Relaxed structures from a DFT study of V on Si's site at the C core of the basal 30° Shockley partial in SiC (P63mc)

They can include metastable forms and reference structures, such as a clean host or a free molecule. Learned potentials proposed many of the starting structures, and made any amorphous part.

The defect in the dipole's cell (C448Si447V, charge +1), relaxed in r2SCAN:
896
Lattice="19.1785 -20.1684 -0.681 18.2296 20.1684 0.7312 0 0 12.3107" pbc="T T T"
Si 20.82 -2.2 0.132
C 15.383 -0.333 0.077
Si 11.849 0.265 0.067
C 17.269 -17.957 0.192
Si 20.832 -17.332 0.196
C 20.886 -15.442 0.249
C 20.897 -5.353 0.241
Si 19.107 -4.73 0.229
C 19.052 -2.834 0.157
C 24.432 -2.8 0.184
Si 15.495 -2.225 0.192
Si 26.209 -2.137 0.196
C 15.552 -15.435 0.286
Si 19.111 -14.809 0.26
C 19.14 -12.913 0.291
C 24.501 -12.926 0.314
Si 15.585 -12.29 0.325
Si 20.924 -12.289 0.292
C 15.593 -10.404 0.326
C 20.932 -10.398 0.302
Si 17.37 -9.774 0.302
Si 22.713 -9.762 0.323
C 17.363 -7.88 0.284
C 22.706 -7.861 0.317
Si 15.584 -7.266 0.3
Si 20.919 -7.244 0.283
C 15.564 -5.378 0.272
Si 13.785 -4.769 0.317
Si 24.474 -4.696 0.277
C 13.745 -2.871 0.283
C 13.805 -12.904 0.365
C 10.257 -10.391 0.429
C 26.287 -10.403 0.383
Si 12.037 -9.778 0.377
Si 28.07 -9.767 0.45
C 12.033 -7.894 0.358
Si 10.252 -7.292 0.422
Si 26.285 -7.21 0.391
C 10.248 -5.416 0.428
C 26.28 -5.299 0.358
Si 10.241 -2.338 0.361
C 28.066 -7.856 0.476
Si 8.475 -4.792 0.502
Si 29.895 -4.699 0.543
C 8.481 -2.911 0.543
C 31.673 -5.351 0.596
C 29.94 -2.802 0.603
Si 8.649 0.247 0.62
C 3.219 -2.844 0.668
Si 4.995 -2.222 0.655
Si 31.754 -2.192 0.69
C 5.074 -0.327 0.752
C 31.88 -0.297 0.837
Si 3.322 0.313 0.779
Si 35.42 0.321 0.838
Si 30.142 0.344 0.91
C 3.424 2.203 0.875
Si 7.044 2.791 0.94
C 8.846 2.113 0.992
C 30.202 2.242 1.025
Si 33.739 2.845 0.962
C 7.089 4.686 0.996
Si 5.299 5.341 0.965
Si 7.11 7.863 1.04
Si 28.48 2.971 1.142
Si 10.696 5.301 1.122
Si 32.017 5.373 1.07
C 10.689 7.212 1.123
C 28.49 4.827 1.163
Si 26.71 5.42 1.24
C 26.708 7.298 1.232
Si 12.472 7.854 1.203
Si 28.488 7.903 1.173
C 12.465 9.753 1.214
Si 24.926 10.398 1.229
C 24.929 12.281 1.225
Si 12.472 12.924 1.247
C 24.998 2.252 1.315
C 12.496 4.682 1.254
C 23.182 4.753 1.321
Si 16.08 5.352 1.325
Si 21.406 5.373 1.341
C 16.052 7.246 1.281
C 21.384 7.265 1.308
Si 17.829 7.877 1.303
Si 23.154 7.897 1.284
C 17.818 9.765 1.292
C 23.149 9.777 1.266
Si 14.249 10.391 1.26
Si 19.597 10.399 1.292
C 14.253 12.29 1.281
C 19.604 12.293 1.3
Si 17.827 12.915 1.309
Si 23.158 12.907 1.272
C 17.853 14.805 1.34
C 23.174 14.792 1.303
Si 16.081 15.438 1.339
Si 21.408 15.431 1.339
Si 25.074 0.353 1.436
C 14.341 2.19 1.42
C 19.706 2.215 1.426
Si 12.528 2.789 1.358
Si 17.922 2.838 1.425
Si 23.224 2.865 1.37
C 17.866 4.726 1.356
C 16.132 17.334 1.401
Si 17.921 17.964 1.418
C 23.342 -0.297 1.524
Si 19.808 0.321 1.531
C 18.003 19.859 1.497
C 18.055 -0.322 1.568
Si 14.455 0.301 1.598
C 19.93 -17.959 1.721
Si 18.165 -17.329 1.74
C 16.394 -2.847 1.73
C 21.73 -2.822 1.693
Si 18.153 -2.212 1.684
Si 23.502 -2.181 1.688
C 12.666 -0.352 1.694
C 18.215 -15.439 1.794
Si 16.445 -14.806 1.824
Si 21.79 -14.814 1.798
C 21.818 -12.915 1.828
Si 18.251 -12.291 1.835
C 18.26 -10.402 1.84
Si 20.039 -9.768 1.838
C 14.695 -7.882 1.848
C 20.031 -7.872 1.824
Si 18.249 -7.254 1.816
C 18.226 -5.365 1.78
C 23.582 -5.334 1.818
Si 16.444 -4.742 1.793
Si 21.783 -4.718 1.774
C 27.207 -2.721 1.815
Si 12.83 -2.24 1.813
C 16.471 -12.913 1.855
Si 12.924 -12.277 1.915
Si 23.604 -12.292 1.85
C 12.928 -10.398 1.908
C 23.609 -10.396 1.868
Si 14.703 -9.774 1.868
Si 25.393 -9.758 1.913
C 25.387 -7.847 1.919
Si 12.914 -7.272 1.886
Si 23.597 -7.23 1.86
C 12.895 -5.383 1.871
Si 27.191 -4.654 1.903
Si 9.364 -9.777 1.977
C 9.362 -7.9 1.965
Si 7.588 -7.279 2.025
Si 28.965 -7.223 2.033
Si 11.115 -4.767 1.951
C 11.07 -2.837 1.962
C 7.597 -5.402 2.05
C 28.975 -5.318 2.051
Si 5.836 -4.752 2.109
Si 7.658 -2.262 2.127
Si 29.052 -2.159 2.144
Si 32.581 -4.722 2.16
C 5.874 -2.857 2.168
C 32.632 -2.825 2.228
Si 2.346 -2.209 2.218
C 7.816 -0.369 2.209
Si 34.431 -2.201 2.267
C 2.42 -0.313 2.296
Si 0.665 0.319 2.318
Si 6.016 0.289 2.285
Si 27.636 0.55 2.347
C 34.521 -0.306 2.366
Si 32.762 0.329 2.402
C 6.123 2.176 2.447
Si 4.339 2.822 2.431
C 29.274 -0.293 2.455
C 32.845 2.219 2.496
C 4.393 4.714 2.488
Si 9.778 2.732 2.621
Si 31.092 2.861 2.566
C 9.79 4.647 2.624
C 31.125 4.75 2.615
Si 7.998 5.313 2.559
C 8.007 7.223 2.584
C 27.62 2.369 2.705
Si 29.37 5.418 2.695
C 29.376 7.295 2.704
Si 9.791 7.853 2.651
C 9.787 9.756 2.678
Si 11.569 10.394 2.744
Si 25.852 2.918 2.824
C 25.827 4.791 2.798
Si 13.398 5.333 2.795
Si 24.055 5.397 2.844
C 13.375 7.231 2.757
C 18.721 7.255 2.848
C 24.043 7.282 2.821
Si 15.155 7.868 2.808
Si 20.495 7.885 2.845
Si 25.818 7.902 2.777
C 15.144 9.759 2.805
C 20.486 9.771 2.83
C 25.815 9.777 2.76
Si 16.926 10.395 2.828
Si 22.262 10.402 2.81
C 11.569 12.3 2.771
C 16.932 12.291 2.843
C 22.268 12.291 2.813
Si 15.153 12.916 2.83
Si 20.495 12.915 2.84
C 11.606 2.135 2.894
C 22.356 2.23 2.929
Si 15.244 2.827 2.947
C 15.192 4.714 2.864
C 20.528 4.736 2.892
Si 18.748 5.362 2.887
C 15.178 14.807 2.862
C 20.517 14.802 2.872
Si 18.748 15.436 2.889
C 18.795 17.33 2.947
C 26.054 -0.247 2.989
Si 22.447 0.335 3.044
C 17.039 2.206 2.972
Si 20.579 2.848 2.95
C 15.405 -0.335 3.125
C 20.698 -0.312 3.089
Si 17.154 0.311 3.084
C 19.05 -2.834 3.237
Si 20.816 -2.199 3.211
C 17.27 -17.957 3.269
Si 20.833 -17.332 3.272
C 20.887 -15.442 3.327
Si 19.112 -14.809 3.337
C 15.564 -5.377 3.346
C 20.896 -5.353 3.32
Si 19.106 -4.73 3.307
C 13.745 -2.868 3.335
C 24.448 -2.787 3.26
Si 15.495 -2.224 3.257
Si 26.237 -2.117 3.28
Si 11.789 0.258 3.293
C 15.553 -15.434 3.363
C 13.806 -12.904 3.442
C 19.14 -12.914 3.369
C 24.499 -12.922 3.391
Si 15.585 -12.29 3.401
Si 20.924 -12.289 3.369
C 15.593 -10.404 3.4
C 20.932 -10.398 3.38
Si 17.37 -9.774 3.379
Si 22.713 -9.763 3.401
C 12.033 -7.894 3.436
C 17.363 -7.88 3.361
C 22.705 -7.862 3.395
Si 15.584 -7.264 3.377
Si 20.919 -7.245 3.362
C 26.283 -5.299 3.434
Si 13.786 -4.762 3.387
Si 24.48 -4.689 3.354
C 10.256 -10.39 3.507
C 26.287 -10.402 3.461
Si 12.037 -9.777 3.453
Si 28.07 -9.766 3.527
Si 10.252 -7.291 3.489
Si 26.285 -7.21 3.468
C 10.248 -5.417 3.497
C 28.067 -7.855 3.553
Si 8.475 -4.793 3.589
Si 29.893 -4.7 3.626
Si 10.227 -2.319 3.605
C 31.672 -5.351 3.675
C 8.475 -2.917 3.652
C 3.22 -2.844 3.74
C 29.936 -2.803 3.694
Si 4.996 -2.222 3.724
Si 31.748 -2.187 3.775
C 5.08 -0.326 3.798
Si 3.325 0.313 3.838
Si 8.59 0.264 3.848
C 31.86 -0.294 3.933
Si 35.422 0.321 3.917
C 3.426 2.202 3.95
Si 30.102 0.352 4.005
Si 7.031 2.806 4.024
Si 33.739 2.845 4.039
Si 5.296 5.346 4.043
C 8.81 2.14 4.086
C 30.205 2.24 4.11
C 7.08 4.696 4.075
Si 32.018 5.373 4.147
Si 7.109 7.863 4.117
C 10.218 -0.505 4.159
Si 28.474 2.927 4.229
C 28.486 4.803 4.245
Si 10.699 5.302 4.194
C 10.69 7.213 4.198
C 12.503 4.691 4.325
Si 26.712 5.414 4.319
C 26.709 7.295 4.31
Si 12.473 7.856 4.28
Si 28.487 7.905 4.251
C 12.465 9.754 4.292
C 23.15 9.777 4.344
Si 14.249 10.391 4.338
Si 24.926 10.399 4.306
C 24.929 12.282 4.303
Si 12.472 12.924 4.325
Si 23.158 12.908 4.347
C 24.998 2.262 4.389
Si 12.542 2.803 4.417
Si 23.225 2.866 4.445
C 17.865 4.726 4.434
C 23.182 4.754 4.398
Si 16.08 5.352 4.402
Si 21.406 5.374 4.418
C 16.052 7.246 4.359
C 21.384 7.265 4.386
Si 17.829 7.878 4.38
Si 23.154 7.897 4.361
C 17.818 9.765 4.369
Si 19.597 10.399 4.37
C 14.253 12.291 4.359
C 19.604 12.293 4.378
Si 17.828 12.915 4.387
C 17.853 14.805 4.418
C 23.174 14.792 4.377
Si 16.081 15.438 4.417
Si 21.408 15.431 4.414
Si 25.113 0.37 4.496
C 14.359 2.193 4.49
C 19.705 2.215 4.505
Si 17.92 2.837 4.502
C 16.133 17.333 4.478
Si 17.922 17.964 4.496
C 18.044 -0.32 4.65
C 23.362 -0.289 4.585
Si 19.801 0.32 4.611
C 18.004 19.859 4.576
C 12.852 -0.367 4.741
Si 14.543 0.3 4.654
C 19.933 -17.96 4.799
Si 18.166 -17.33 4.817
C 16.385 -2.843 4.809
C 21.734 -2.82 4.768
Si 18.147 -2.21 4.762
Si 23.507 -2.174 4.76
C 18.215 -15.44 4.871
Si 16.445 -14.806 4.902
Si 21.786 -14.81 4.876
C 16.47 -12.912 4.933
C 21.816 -12.913 4.906
Si 18.251 -12.29 4.912
Si 23.604 -12.292 4.928
C 18.259 -10.402 4.918
C 23.609 -10.395 4.947
Si 14.708 -9.779 4.945
Si 20.038 -9.768 4.916
C 14.706 -7.894 4.925
C 20.03 -7.872 4.902
Si 18.247 -7.254 4.894
Si 23.598 -7.23 4.936
C 12.928 -5.419 4.947
C 18.223 -5.364 4.858
C 23.583 -5.334 4.893
Si 16.439 -4.74 4.87
Si 21.785 -4.716 4.851
C 27.198 -2.731 4.896
Si 12.875 -2.264 4.882
Si 12.924 -12.276 4.991
C 12.929 -10.397 4.985
Si 25.393 -9.758 4.99
C 9.365 -7.891 5.043
C 25.388 -7.847 4.997
Si 12.931 -7.29 4.962
Si 11.155 -4.84 5.022
Si 27.189 -4.657 4.981
C 11.169 -3.008 5.027
Si 9.365 -9.773 5.055
Si 7.587 -7.28 5.104
Si 28.965 -7.224 5.111
C 7.59 -5.405 5.13
C 28.973 -5.322 5.129
Si 5.827 -4.757 5.186
Si 32.583 -4.723 5.237
C 5.844 -2.869 5.247
Si 7.599 -2.252 5.204
Si 29.023 -2.148 5.223
C 32.637 -2.828 5.304
Si 2.353 -2.209 5.296
Si 34.433 -2.201 5.344
C 7.615 -0.357 5.303
C 2.438 -0.313 5.374
C 34.528 -0.307 5.441
Si 0.673 0.318 5.396
Si 5.926 0.304 5.373
C 29.162 -0.263 5.516
Si 32.774 0.33 5.471
C 6.099 2.19 5.526
Si 4.329 2.834 5.51
C 32.849 2.22 5.573
Si 31.096 2.863 5.64
C 4.386 4.721 5.566
Si 7.999 5.315 5.634
Si 9.795 2.748 5.68
C 9.796 4.655 5.699
C 31.127 4.751 5.692
C 8.007 7.224 5.662
Si 9.791 7.853 5.728
C 27.591 2.372 5.778
Si 29.372 5.42 5.764
C 13.374 7.232 5.835
C 29.377 7.297 5.778
C 9.787 9.756 5.756
C 25.816 9.78 5.837
Si 11.569 10.394 5.822
C 11.569 12.3 5.849
C 10.245 -0.514 5.904
C 11.637 2.158 5.947
Si 25.838 2.928 5.899
C 15.191 4.715 5.944
C 25.822 4.798 5.877
Si 13.398 5.334 5.871
Si 24.052 5.401 5.922
C 18.722 7.256 5.926
C 24.042 7.285 5.898
Si 15.155 7.869 5.886
Si 20.495 7.885 5.923
Si 25.818 7.903 5.854
C 15.144 9.759 5.883
C 20.486 9.771 5.907
Si 16.926 10.395 5.906
Si 22.263 10.403 5.888
C 16.932 12.291 5.92
C 22.269 12.292 5.891
Si 15.153 12.915 5.908
Si 20.495 12.915 5.918
C 15.179 14.807 5.94
C 20.518 14.803 5.95
C 25.947 -0.285 6.045
C 22.36 2.23 6.006
Si 15.243 2.829 6.022
Si 20.581 2.848 6.027
C 20.529 4.736 5.969
Si 18.749 5.362 5.965
Si 18.75 15.437 5.967
C 18.799 17.331 6.025
Si 22.459 0.336 6.112
Si 27.59 0.554 6.141
C 17.037 2.207 6.054
C 15.405 -0.33 6.231
C 20.707 -0.311 6.163
Si 11.867 0.275 6.178
Si 17.156 0.313 6.18
C 17.269 -17.957 6.348
C 19.052 -2.834 6.312
C 24.431 -2.8 6.339
Si 15.499 -2.221 6.346
Si 20.82 -2.2 6.287
Si 20.832 -17.332 6.351
C 15.552 -15.435 6.441
C 20.886 -15.442 6.405
Si 19.112 -14.809 6.415
C 19.14 -12.913 6.446
Si 20.924 -12.289 6.447
C 17.362 -7.88 6.44
Si 20.919 -7.244 6.439
C 15.564 -5.376 6.427
C 20.897 -5.353 6.397
Si 19.107 -4.73 6.384
Si 24.474 -4.696 6.433
C 13.746 -2.864 6.432
Si 26.209 -2.137 6.351
C 13.806 -12.904 6.52
C 24.5 -12.925 6.469
Si 15.585 -12.29 6.481
C 15.593 -10.404 6.481
C 20.932 -10.398 6.458
C 26.287 -10.402 6.539
Si 12.037 -9.777 6.532
Si 17.369 -9.774 6.458
Si 22.713 -9.762 6.478
C 12.033 -7.892 6.513
C 22.706 -7.86 6.472
Si 15.584 -7.264 6.454
Si 26.285 -7.21 6.547
C 26.28 -5.299 6.513
Si 13.786 -4.762 6.468
Si 10.248 -2.318 6.494
C 10.257 -10.391 6.584
Si 28.07 -9.766 6.605
C 28.066 -7.855 6.632
Si 10.253 -7.288 6.575
C 10.25 -5.412 6.581
Si 8.478 -4.786 6.654
Si 29.895 -4.698 6.698
C 8.489 -2.904 6.696
C 31.673 -5.351 6.752
C 3.221 -2.844 6.824
C 29.94 -2.802 6.759
Si 4.997 -2.222 6.81
Si 31.753 -2.192 6.845
Si 8.665 0.25 6.75
C 5.077 -0.327 6.91
Si 3.324 0.313 6.936
C 31.88 -0.297 6.992
Si 35.42 0.321 6.994
C 3.425 2.203 7.03
Si 30.142 0.344 7.066
C 8.845 2.118 7.14
Si 7.041 2.793 7.092
Si 33.739 2.845 7.117
Si 5.298 5.341 7.119
C 30.202 2.242 7.181
C 7.088 4.687 7.15
Si 32.017 5.374 7.225
Si 7.109 7.864 7.194
Si 28.48 2.971 7.297
C 28.49 4.827 7.319
Si 10.696 5.304 7.271
C 10.689 7.213 7.277
Si 28.488 7.903 7.328
C 12.499 4.691 7.405
Si 26.71 5.42 7.396
C 16.052 7.246 7.437
C 26.708 7.298 7.387
Si 12.472 7.856 7.358
Si 23.154 7.897 7.439
C 12.465 9.753 7.37
C 17.818 9.765 7.447
C 23.15 9.777 7.422
Si 14.249 10.391 7.416
Si 19.597 10.4 7.448
Si 24.926 10.398 7.384
C 14.253 12.291 7.437
C 24.929 12.281 7.381
Si 12.472 12.924 7.403
Si 23.158 12.908 7.427
C 24.998 2.252 7.47
Si 12.535 2.805 7.479
Si 23.224 2.865 7.526
C 17.866 4.726 7.511
C 23.182 4.753 7.477
Si 16.081 5.353 7.479
Si 21.406 5.373 7.496
C 21.384 7.265 7.464
Si 17.83 7.878 7.458
C 19.603 12.293 7.456
Si 17.827 12.915 7.464
C 17.853 14.805 7.496
C 23.174 14.792 7.459
Si 16.081 15.438 7.495
Si 21.409 15.431 7.495
Si 25.074 0.353 7.591
C 14.341 2.194 7.571
C 19.707 2.216 7.581
Si 17.922 2.839 7.579
C 16.132 17.334 7.556
Si 17.921 17.964 7.574
C 18.06 -0.322 7.727
C 23.342 -0.297 7.68
Si 14.478 0.307 7.738
Si 19.811 0.321 7.688
C 18.003 19.859 7.652
C 21.73 -2.822 7.849
Si 18.155 -2.211 7.84
Si 23.502 -2.181 7.843
C 12.691 -0.36 7.811
C 19.931 -17.959 7.876
Si 18.165 -17.329 7.895
C 18.215 -15.439 7.949
C 18.226 -5.365 7.935
Si 16.445 -4.743 7.947
Si 21.783 -4.718 7.93
C 16.395 -2.847 7.887
Si 16.445 -14.806 7.98
Si 21.789 -14.814 7.953
C 16.471 -12.913 8.01
C 21.818 -12.915 7.984
Si 18.251 -12.291 7.99
Si 23.604 -12.292 8.005
C 18.26 -10.402 7.995
C 23.609 -10.395 8.024
Si 14.703 -9.774 8.023
Si 20.039 -9.768 7.993
C 14.695 -7.881 8.003
C 20.031 -7.872 7.979
Si 12.914 -7.271 8.04
Si 18.249 -7.255 7.971
Si 23.597 -7.23 8.016
C 12.895 -5.379 8.024
C 23.582 -5.334 7.974
C 27.207 -2.721 7.97
Si 12.835 -2.25 7.965
Si 12.924 -12.277 8.07
C 12.928 -10.398 8.063
Si 9.364 -9.777 8.132
Si 25.393 -9.758 8.068
C 9.362 -7.898 8.12
C 25.387 -7.847 8.075
Si 11.114 -4.766 8.103
Si 27.191 -4.654 8.058
C 11.069 -2.825 8.112
Si 7.589 -7.278 8.18
Si 28.965 -7.223 8.188
C 7.599 -5.398 8.204
C 28.975 -5.318 8.206
Si 5.837 -4.75 8.264
Si 32.581 -4.722 8.315
C 5.879 -2.854 8.324
Si 7.665 -2.259 8.276
Si 29.052 -2.159 8.299
C 32.632 -2.825 8.383
Si 2.346 -2.208 8.374
Si 34.431 -2.201 8.422
C 7.84 -0.365 8.362
Si 6.024 0.289 8.438
C 2.42 -0.313 8.451
C 34.521 -0.306 8.522
Si 0.666 0.319 8.473
Si 27.636 0.55 8.502
C 29.274 -0.293 8.61
Si 32.762 0.329 8.558
C 6.125 2.176 8.601
Si 4.339 2.822 8.586
C 4.393 4.714 8.643
C 32.845 2.219 8.651
Si 31.092 2.861 8.722
Si 7.992 5.317 8.713
C 8.006 7.224 8.739
Si 9.751 2.744 8.759
C 9.787 4.652 8.777
C 31.125 4.75 8.77
Si 29.37 5.418 8.85
Si 9.791 7.853 8.806
C 9.787 9.755 8.834
C 27.62 2.369 8.86
Si 13.398 5.332 8.948
C 13.375 7.229 8.914
C 29.377 7.296 8.859
Si 25.818 7.903 8.933
C 25.815 9.778 8.915
Si 11.569 10.394 8.9
C 11.569 12.3 8.927
C 11.603 2.158 9.025
Si 25.852 2.918 8.979
C 15.191 4.714 9.02
C 20.527 4.736 9.047
C 25.827 4.791 8.953
Si 18.748 5.362 9.043
Si 24.055 5.397 8.999
C 18.721 7.255 9.004
C 24.043 7.282 8.976
Si 15.155 7.868 8.964
Si 20.495 7.885 9.001
C 15.144 9.758 8.961
C 20.486 9.771 8.985
Si 16.926 10.395 8.984
Si 22.262 10.402 8.965
C 16.932 12.291 8.998
C 22.268 12.291 8.968
Si 15.152 12.916 8.986
Si 20.495 12.915 8.996
C 15.178 14.807 9.018
C 20.517 14.802 9.027
Si 18.748 15.436 9.044
C 26.054 -0.247 9.144
C 17.038 2.205 9.127
C 22.356 2.23 9.084
Si 15.246 2.83 9.1
Si 20.579 2.848 9.106
C 18.795 17.33 9.103
C 20.699 -0.311 9.246
Si 17.157 0.311 9.24
Si 22.448 0.335 9.2
C 15.403 -0.335 9.279
C 17.27 -17.957 9.425
Si 20.833 -17.332 9.427
C 19.051 -2.834 9.393
C 24.448 -2.787 9.416
Si 15.498 -2.228 9.413
Si 20.817 -2.199 9.367
Si 26.237 -2.118 9.435
V 11.764 0.252 9.443
C 15.553 -15.434 9.518
C 20.887 -15.442 9.482
Si 19.112 -14.809 9.493
C 19.141 -12.914 9.524
C 24.498 -12.922 9.547
Si 20.924 -12.289 9.524
C 20.932 -10.398 9.535
Si 17.37 -9.774 9.535
C 17.363 -7.88 9.516
Si 15.585 -7.266 9.532
Si 20.919 -7.245 9.517
C 15.565 -5.378 9.502
C 20.896 -5.354 9.476
Si 13.787 -4.769 9.541
Si 19.107 -4.73 9.463
Si 24.48 -4.689 9.51
C 13.745 -2.872 9.491
C 13.806 -12.904 9.598
Si 15.585 -12.29 9.557
C 15.593 -10.404 9.555
C 26.287 -10.402 9.617
Si 12.037 -9.778 9.608
Si 22.713 -9.763 9.556
C 12.033 -7.893 9.59
C 22.705 -7.862 9.55
Si 10.253 -7.292 9.644
Si 26.285 -7.21 9.623
C 26.283 -5.299 9.589
C 10.256 -10.389 9.662
Si 28.07 -9.766 9.683
C 28.067 -7.855 9.709
C 10.249 -5.415 9.652
Si 8.476 -4.794 9.744
C 31.672 -5.351 9.83
Si 29.893 -4.7 9.781
C 8.478 -2.911 9.808
C 29.936 -2.804 9.849
Si 10.236 -2.338 9.764
C 3.221 -2.844 9.895
Si 4.998 -2.221 9.879
Si 31.748 -2.187 9.93
C 5.085 -0.326 9.952
Si 3.327 0.313 9.992
Si 8.587 0.276 10.007
C 31.86 -0.293 10.089
Si 35.422 0.321 10.072
C 3.427 2.202 10.105
Si 30.102 0.352 10.161
C 8.812 2.145 10.239
Si 7.025 2.809 10.18
Si 33.739 2.845 10.194
C 7.08 4.697 10.23
Si 5.295 5.346 10.198
C 30.205 2.24 10.265
Si 32.018 5.373 10.302
Si 7.108 7.864 10.273
C 10.217 -0.521 10.428
Si 28.475 2.927 10.384
C 28.486 4.803 10.4
Si 10.695 5.3 10.35
C 10.69 7.21 10.354
Si 12.472 7.854 10.436
Si 28.487 7.905 10.406
C 12.464 9.752 10.447
C 24.998 2.261 10.544
C 12.499 4.68 10.476
Si 26.712 5.414 10.474
C 16.052 7.245 10.515
C 21.384 7.265 10.541
C 26.709 7.295 10.465
Si 17.829 7.877 10.536
Si 23.154 7.897 10.517
C 17.818 9.765 10.525
C 23.15 9.777 10.499
Si 14.249 10.39 10.493
Si 19.597 10.399 10.526
Si 24.926 10.399 10.461
C 14.253 12.29 10.515
C 19.603 12.292 10.534
C 24.929 12.282 10.457
Si 12.472 12.923 10.481
Si 17.827 12.915 10.542
Si 23.158 12.908 10.502
C 23.175 14.793 10.531
C 14.362 2.19 10.648
Si 12.554 2.793 10.597
Si 23.225 2.866 10.601
C 17.864 4.725 10.59
C 23.182 4.754 10.553
Si 16.079 5.351 10.559
Si 21.406 5.374 10.574
C 17.853 14.804 10.574
Si 16.081 15.438 10.572
Si 21.409 15.431 10.569
C 16.133 17.333 10.633
C 23.363 -0.289 10.741
Si 25.114 0.37 10.652
C 19.703 2.215 10.66
Si 17.919 2.837 10.658
Si 17.922 17.964 10.652
C 18.003 19.859 10.731
C 18.04 -0.321 10.807
Si 14.544 0.305 10.801
Si 19.8 0.32 10.767
C 21.734 -2.82 10.924
Si 18.147 -2.211 10.918
Si 23.507 -2.174 10.916
C 12.836 -0.393 10.916
C 19.933 -17.96 10.954
Si 18.166 -17.33 10.973
C 18.215 -15.44 11.027
Si 21.786 -14.81 11.031
Si 18.247 -7.255 11.049
C 18.223 -5.364 11.013
C 23.583 -5.334 11.048
Si 16.439 -4.742 11.026
Si 21.785 -4.717 11.006
C 16.384 -2.844 10.965
Si 12.875 -2.304 11.046
Si 16.445 -14.806 11.058
C 16.47 -12.912 11.088
C 21.816 -12.913 11.062
Si 12.924 -12.276 11.147
Si 18.251 -12.291 11.068
Si 23.604 -12.292 11.084
C 12.929 -10.397 11.14
C 18.259 -10.402 11.073
C 23.609 -10.396 11.102
Si 14.708 -9.78 11.1
Si 20.038 -9.768 11.071
Si 25.393 -9.758 11.146
C 14.706 -7.895 11.08
C 20.03 -7.872 11.057
Si 12.931 -7.293 11.118
Si 23.598 -7.23 11.092
C 12.928 -5.421 11.103
Si 27.189 -4.657 11.136
C 27.198 -2.731 11.052
Si 9.365 -9.773 11.21
C 9.365 -7.891 11.198
C 25.388 -7.847 11.152
Si 11.153 -4.851 11.182
C 11.165 -3.016 11.192
Si 7.587 -7.28 11.258
Si 28.965 -7.225 11.266
C 7.59 -5.404 11.283
C 28.973 -5.322 11.285
Si 5.826 -4.757 11.342
Si 32.583 -4.723 11.392
C 5.844 -2.869 11.402
Si 7.598 -2.253 11.362
Si 29.023 -2.148 11.378
C 32.637 -2.828 11.459
Si 2.353 -2.209 11.451
Si 34.433 -2.201 11.499
C 7.618 -0.355 11.462
C 2.438 -0.313 11.527
Si 0.673 0.318 11.55
Si 5.924 0.306 11.528
C 34.528 -0.306 11.596
Si 32.774 0.33 11.627
C 29.162 -0.263 11.671
C 6.1 2.19 11.682
C 32.849 2.22 11.729
Si 4.328 2.834 11.667
C 4.387 4.721 11.721
Si 9.792 2.748 11.846
Si 31.096 2.863 11.796
C 31.127 4.751 11.847
Si 7.998 5.314 11.792
C 8.007 7.223 11.817
C 27.591 2.372 11.933
C 9.795 4.653 11.857
Si 29.372 5.42 11.919
C 29.377 7.297 11.934
Si 9.791 7.851 11.885
C 9.787 9.755 11.911
C 25.822 4.798 12.032
Si 13.395 5.325 12.035
C 13.373 7.225 11.99
Si 15.154 7.866 12.041
Si 25.818 7.903 12.009
C 15.143 9.757 12.038
C 25.816 9.78 11.992
Si 11.569 10.393 11.977
Si 22.263 10.403 12.043
C 11.569 12.299 12.004
C 22.269 12.292 12.045
C 10.226 -0.528 12.1
C 11.636 2.149 12.11
Si 25.838 2.928 12.054
C 15.189 4.712 12.1
C 20.529 4.736 12.124
Si 18.748 5.362 12.12
Si 24.052 5.4 12.077
C 18.722 7.255 12.081
C 24.042 7.285 12.054
Si 20.495 7.885 12.078
C 20.486 9.771 12.063
Si 16.926 10.394 12.061
C 16.932 12.29 12.075
Si 15.153 12.915 12.063
Si 20.495 12.915 12.073
C 15.179 14.806 12.095
C 20.518 14.803 12.105
Si 18.749 15.436 12.122
C 25.947 -0.285 12.201
C 17.035 2.205 12.21
C 22.36 2.23 12.161
Si 15.243 2.826 12.189
Si 20.581 2.848 12.183
C 18.799 17.331 12.18
C 20.707 -0.312 12.318
Si 17.146 0.312 12.335
Si 22.459 0.336 12.267
Si 27.59 0.554 12.296
